Relaxed structures: Fm-3m SrS(100) on R3c Ag3AsS3(11-20)

6 cells of SrS(100) on 2 of Ag3AsS3(11-20), with [01-1] along [1-102]; the film is strained by +2.7% and −2.2% in the plane and +0.2% along its normal. The learned potential PET-MAD placed the film on the substrate, for up to three pairs of terminations. DFT then relaxed up to 6 Å on each side of the interface, with the rest of the substrate held and the rest of the film rigid, and the same atoms of each slab alone.

The strained slab of Fm-3m SrS(100) alone (36 S and 36 Sr atoms), relaxed in r2SCAN+rVV10:
72
Lattice="-3.0532 7.9772 0 -10.649 -7.9772 0 0 0 28.8" pbc="T T F"
Sr -8.578 -5.362 6.934
S -11.371 -4.032 6.887
S -7.312 -2.703 6.887
Sr -10.105 -1.373 6.934
S -3.254 -1.373 6.887
S -12.897 -0.043 6.887
Sr -6.046 -0.044 6.934
S -8.839 1.286 6.887
Sr -1.988 1.286 6.934
S -4.78 2.616 6.887
Sr -7.573 3.945 6.934
Sr -3.514 5.274 6.934
S -8.582 -5.359 9.887
Sr -11.374 -4.031 9.871
Sr -7.315 -2.702 9.871
S -10.109 -1.371 9.887
Sr -3.257 -1.372 9.871
Sr -12.9 -0.043 9.871
S -6.05 -0.041 9.887
Sr -8.842 1.287 9.871
S -1.992 1.288 9.887
Sr -4.783 2.616 9.871
S -7.577 3.947 9.887
S -3.518 5.277 9.887
Sr -8.583 -5.36 12.89
S -11.375 -4.03 12.89
S -7.317 -2.701 12.89
Sr -10.109 -1.371 12.89
S -3.258 -1.371 12.89
S -12.902 -0.042 12.89
Sr -6.051 -0.042 12.89
S -8.843 1.288 12.89
Sr -1.992 1.288 12.89
S -4.785 2.617 12.89
Sr -7.577 3.947 12.89
Sr -3.519 5.277 12.89
S -8.583 -5.36 15.908
Sr -11.375 -4.03 15.908
Sr -7.317 -2.701 15.908
S -10.109 -1.371 15.908
Sr -3.258 -1.371 15.908
Sr -12.902 -0.042 15.908
S -6.051 -0.042 15.908
Sr -8.843 1.288 15.908
S -1.992 1.288 15.908
Sr -4.785 2.617 15.908
S -7.577 3.947 15.908
S -3.519 5.277 15.908
Sr -8.577 -5.359 18.927
S -11.372 -4.026 18.912
S -7.314 -2.696 18.912
Sr -10.103 -1.371 18.927
S -3.255 -1.367 18.912
S -12.899 -0.037 18.912
Sr -6.045 -0.041 18.927
S -8.841 1.292 18.912
Sr -1.986 1.288 18.927
S -4.782 2.622 18.912
Sr -7.571 3.947 18.927
Sr -3.513 5.277 18.927
S -8.578 -5.359 21.913
Sr -11.371 -4.031 21.866
Sr -7.312 -2.701 21.866
S -10.104 -1.371 21.913
Sr -3.254 -1.372 21.866
Sr -12.897 -0.042 21.866
S -6.046 -0.041 21.913
Sr -8.839 1.287 21.866
S -1.987 1.288 21.913
Sr -4.78 2.617 21.866
S -7.572 3.947 21.913
S -3.514 5.277 21.913
